Relaxed structures from a DFT study of CH3C(CH3)NH adsorbed on N/Ti-terminated TiN(100)

They can include metastable forms and reference structures, such as a clean host or a free molecule. Learned potentials proposed many of the starting structures, and made any amorphous part.

A slab (C3H7N49Ti48), relaxed in rev-vdW-DF2 with the first 48 atoms held:
107
Lattice="10.7848 0 0 -4.148 9.9552 0 0 0 25" pbc="T T F"
N 0.01 0 6
Ti 2.084 0.415 6
N 4.158 0.83 6
Ti 6.232 1.244 6
N 8.306 1.659 6
Ti -0.405 2.074 6
N 1.669 2.489 6
Ti 3.743 2.904 6
N 5.817 3.318 6
Ti 7.891 3.733 6
N -0.82 4.148 6
Ti 1.254 4.563 6
N 3.328 4.978 6
Ti 5.402 5.392 6
N 7.476 5.807 6
Ti -1.234 6.222 6
N 0.84 6.637 6
Ti 2.914 7.052 6
N 4.988 7.466 6
Ti 7.062 7.881 6
N -1.649 8.296 6
Ti 0.425 8.711 6
N 2.499 9.126 6
Ti 4.573 9.54 6
Ti 0.01 0 8.115
N 2.084 0.415 8.115
Ti 4.158 0.83 8.115
N 6.232 1.244 8.115
Ti 8.306 1.659 8.115
N -0.405 2.074 8.115
Ti 1.669 2.489 8.115
N 3.743 2.904 8.115
Ti 5.817 3.318 8.115
N 7.891 3.733 8.115
Ti -0.82 4.148 8.115
N 1.254 4.563 8.115
Ti 3.328 4.978 8.115
N 5.402 5.392 8.115
Ti 7.476 5.807 8.115
N -1.234 6.222 8.115
Ti 0.84 6.637 8.115
N 2.914 7.052 8.115
Ti 4.988 7.466 8.115
N 7.062 7.881 8.115
Ti -1.649 8.296 8.115
N 0.425 8.711 8.115
Ti 2.499 9.126 8.115
N 4.573 9.54 8.115
N 0.01 0 10.239
Ti 2.082 0.41 10.22
N 4.159 0.83 10.247
Ti 6.231 1.272 10.234
N 8.304 1.66 10.242
Ti -0.41 2.069 10.219
N 1.673 2.49 10.241
Ti 3.768 2.915 10.234
N 5.817 3.319 10.245
Ti 7.867 3.723 10.234
N -0.823 4.146 10.245
Ti 1.261 4.568 10.22
N 3.33 4.977 10.236
Ti 5.401 5.365 10.232
N 7.476 5.806 10.246
Ti -1.23 6.225 10.221
N 0.84 6.636 10.241
Ti 2.91 7.044 10.22
N 4.988 7.463 10.242
Ti 7.064 7.886 10.22
N -1.649 8.295 10.242
Ti 0.424 8.705 10.22
N 2.498 9.13 10.244
Ti 4.575 9.548 10.216
Ti 0.012 -0.001 12.234
Ti 4.158 0.822 12.238
Ti 8.312 1.652 12.233
Ti 1.666 2.485 12.227
Ti -0.814 4.147 12.233
Ti 3.323 4.986 12.23
Ti 7.478 5.811 12.235
Ti 0.838 6.638 12.236
Ti 4.989 7.47 12.229
Ti -1.649 8.295 12.236
Ti 2.5 9.124 12.233
N 2.084 0.414 12.39
N 6.236 1.227 12.385
N -0.402 2.072 12.388
N 3.729 2.898 12.383
Ti 5.807 3.322 12.357
N 7.91 3.733 12.38
N 1.253 4.561 12.391
N 5.395 5.415 12.371
N -1.235 6.221 12.391
N 2.914 7.054 12.392
N 7.062 7.88 12.39
N 0.425 8.711 12.39
N 4.574 9.539 12.387
N 6.04 3.465 14.564
H 3.492 3.773 14.634
H 7.032 3.283 14.769
H 3.855 5.369 15.375
C 3.956 4.275 15.495
C 5.404 3.907 15.597
H 3.409 4.003 16.41
H 7.136 3.876 16.894
C 6.066 4.12 16.926
H 5.953 5.17 17.243
H 5.582 3.505 17.702

A slab (C3H7N49Ti48), relaxed in rev-vdW-DF2 with the first 48 atoms held:
107
Lattice="10.7848 0 0 -4.148 9.9552 0 0 0 25" pbc="T T F"
N 0.01 0 6
Ti 2.084 0.415 6
N 4.158 0.83 6
Ti 6.232 1.244 6
N 8.306 1.659 6
Ti -0.405 2.074 6
N 1.669 2.489 6
Ti 3.743 2.904 6
N 5.817 3.318 6
Ti 7.891 3.733 6
N -0.82 4.148 6
Ti 1.254 4.563 6
N 3.328 4.978 6
Ti 5.402 5.392 6
N 7.476 5.807 6
Ti -1.234 6.222 6
N 0.84 6.637 6
Ti 2.914 7.052 6
N 4.988 7.466 6
Ti 7.062 7.881 6
N -1.649 8.296 6
Ti 0.425 8.711 6
N 2.499 9.126 6
Ti 4.573 9.54 6
Ti 0.01 0 8.115
N 2.084 0.415 8.115
Ti 4.158 0.83 8.115
N 6.232 1.244 8.115
Ti 8.306 1.659 8.115
N -0.405 2.074 8.115
Ti 1.669 2.489 8.115
N 3.743 2.904 8.115
Ti 5.817 3.318 8.115
N 7.891 3.733 8.115
Ti -0.82 4.148 8.115
N 1.254 4.563 8.115
Ti 3.328 4.978 8.115
N 5.402 5.392 8.115
Ti 7.476 5.807 8.115
N -1.234 6.222 8.115
Ti 0.84 6.637 8.115
N 2.914 7.052 8.115
Ti 4.988 7.466 8.115
N 7.062 7.881 8.115
Ti -1.649 8.296 8.115
N 0.425 8.711 8.115
Ti 2.499 9.126 8.115
N 4.573 9.54 8.115
N 0.01 0 10.245
Ti 2.058 0.405 10.234
N 4.154 0.828 10.244
Ti 6.238 1.25 10.22
N 8.307 1.658 10.237
Ti -0.406 2.047 10.234
N 1.669 2.488 10.247
Ti 3.748 2.907 10.22
N 5.818 3.318 10.241
Ti 7.889 3.725 10.219
N -0.819 4.144 10.241
Ti 1.258 4.567 10.22
N 3.329 4.977 10.242
Ti 5.402 5.387 10.221
N 7.477 5.811 10.245
Ti -1.232 6.229 10.219
N 0.84 6.637 10.239
Ti 2.91 7.048 10.22
N 4.989 7.468 10.246
Ti 7.062 7.908 10.234
N -1.651 8.297 10.242
Ti 0.419 8.706 10.216
N 2.502 9.127 10.242
Ti 4.597 9.552 10.232
Ti 4.159 0.83 12.233
Ti 8.296 1.661 12.23
Ti 1.676 2.492 12.238
Ti 5.816 3.32 12.236
Ti -0.817 4.153 12.227
Ti 3.329 4.978 12.236
Ti 7.479 5.802 12.233
Ti 0.841 6.636 12.234
Ti 4.984 7.463 12.235
Ti -1.64 8.293 12.233
Ti 2.496 9.123 12.229
Ti 0.003 0.008 12.357
N 2.102 0.418 12.384
N 6.23 1.244 12.392
N -0.405 2.089 12.383
N 3.743 2.904 12.39
N 7.892 3.735 12.391
N 1.255 4.563 12.39
N 5.403 5.393 12.391
N -1.232 6.22 12.388
N 2.914 7.052 12.39
N 7.069 7.864 12.379
N 0.427 8.71 12.387
N 4.55 9.539 12.372
H 9.517 1.982 14.642
N 6.605 9.691 14.564
H -3.644 8.835 14.761
H 8.187 1.066 15.428
C 9.245 1.375 15.516
C 10.121 0.163 15.605
H 9.322 1.99 16.425
H 6.655 8.517 16.891
C 6.036 9.423 16.933
H 5.022 9.144 17.264
H 10.591 0.142 17.704

A slab (C3H7N49Ti48), relaxed in rev-vdW-DF2 with the first 48 atoms held:
107
Lattice="10.7848 0 0 -4.148 9.9552 0 0 0 25" pbc="T T F"
N 0.01 0 6
Ti 2.084 0.415 6
N 4.158 0.83 6
Ti 6.232 1.244 6
N 8.306 1.659 6
Ti -0.405 2.074 6
N 1.669 2.489 6
Ti 3.743 2.904 6
N 5.817 3.318 6
Ti 7.891 3.733 6
N -0.82 4.148 6
Ti 1.254 4.563 6
N 3.328 4.978 6
Ti 5.402 5.392 6
N 7.476 5.807 6
Ti -1.234 6.222 6
N 0.84 6.637 6
Ti 2.914 7.052 6
N 4.988 7.466 6
Ti 7.062 7.881 6
N -1.649 8.296 6
Ti 0.425 8.711 6
N 2.499 9.126 6
Ti 4.573 9.54 6
Ti 0.01 0 8.115
N 2.084 0.415 8.115
Ti 4.158 0.83 8.115
N 6.232 1.244 8.115
Ti 8.306 1.659 8.115
N -0.405 2.074 8.115
Ti 1.669 2.489 8.115
N 3.743 2.904 8.115
Ti 5.817 3.318 8.115
N 7.891 3.733 8.115
Ti -0.82 4.148 8.115
N 1.254 4.563 8.115
Ti 3.328 4.978 8.115
N 5.402 5.392 8.115
Ti 7.476 5.807 8.115
N -1.234 6.222 8.115
Ti 0.84 6.637 8.115
N 2.914 7.052 8.115
Ti 4.988 7.466 8.115
N 7.062 7.881 8.115
Ti -1.649 8.296 8.115
N 0.425 8.711 8.115
Ti 2.499 9.126 8.115
N 4.573 9.54 8.115
N 0.011 -0.001 10.242
Ti 2.083 0.409 10.22
N 4.158 0.834 10.244
Ti 6.234 1.252 10.216
N 8.306 1.659 10.239
Ti -0.407 2.07 10.22
N 1.67 2.49 10.247
Ti 3.743 2.931 10.234
N 5.815 3.319 10.242
Ti 7.886 3.728 10.219
N -0.815 4.149 10.241
Ti 1.279 4.574 10.234
N 3.329 4.978 10.245
Ti 5.378 5.382 10.234
N 7.473 5.805 10.245
Ti -1.228 6.227 10.22
N 0.841 6.636 10.236
Ti 2.912 7.025 10.232
N 4.987 7.465 10.246
Ti 7.067 7.884 10.221
N -1.649 8.296 10.241
Ti 0.422 8.703 10.22
N 2.499 9.122 10.242
Ti 4.575 9.545 10.22
Ti 0.01 -0.001 12.236
Ti 4.159 0.828 12.233
Ti 8.308 1.658 12.235
Ti 1.669 2.482 12.238
Ti 5.823 3.311 12.233
Ti -0.823 4.144 12.228
Ti 7.482 5.807 12.234
Ti 0.835 6.645 12.23
Ti 4.99 7.471 12.235
Ti -1.651 8.297 12.236
Ti 2.5 9.129 12.229
N 2.084 0.415 12.39
N 6.233 1.243 12.387
N -0.405 2.073 12.39
N 3.748 2.886 12.385
N 7.894 3.732 12.388
N 1.24 4.558 12.383
Ti 3.319 4.981 12.356
N 5.421 5.392 12.38
N -1.236 6.22 12.391
N 2.906 7.074 12.371
N 7.062 7.88 12.391
N 0.425 8.713 12.393
N 4.573 9.54 12.39
N 3.548 5.12 14.564
H 1.002 5.455 14.63
H 4.537 4.925 14.773
H 1.386 7.053 15.355
C 1.472 5.959 15.486
C 2.915 5.572 15.593
H 0.92 5.704 16.404
H 4.642 5.52 16.896
C 3.575 5.779 16.924
H 3.474 6.831 17.239
H 3.081 5.172 17.7
